Relaxed point defects in Al4CO4 (Cc)

Each is one defect in a periodic cell, named by the atoms that it adds and removes. Nearby atoms may have rearranged, and its site needn't be the most stable one. Unless it was free, the lattice is the bulk crystal's, which may come from another functional.

One interstitial He atom (Al8C2HeO8), relaxed in r2SCAN with the lattice free:
19
Lattice="0.0033 -5.4493 -0.0015 -5.2054 -8.1707 -0.0095 13.3776 16.3376 -7.5619" pbc="T T T"
Al 10.92 11.735 -6.861
O 11.362 9.95 -6.836
Al 8.612 4.434 -6.077
O 9.363 6.093 -5.955
O 6.83 4.598 -5.892
Al 6.145 6.179 -5.33
C 4.31 0.696 -4.735
Al 3.857 -1.134 -4.474
O 2.151 -1.605 -4.068
He 6.796 3.401 -3.884
Al 4.235 1.636 -3.052
O 4.64 3.426 -3.044
Al 1.926 -1.966 -2.29
O 0.141 -2.105 -2.056
O 2.683 1.838 -2.137
Al -0.546 -3.707 -1.535
C -2.382 -9.109 -0.969
Al -2.831 -7.295 -0.681
O -4.548 -12.329 -0.28
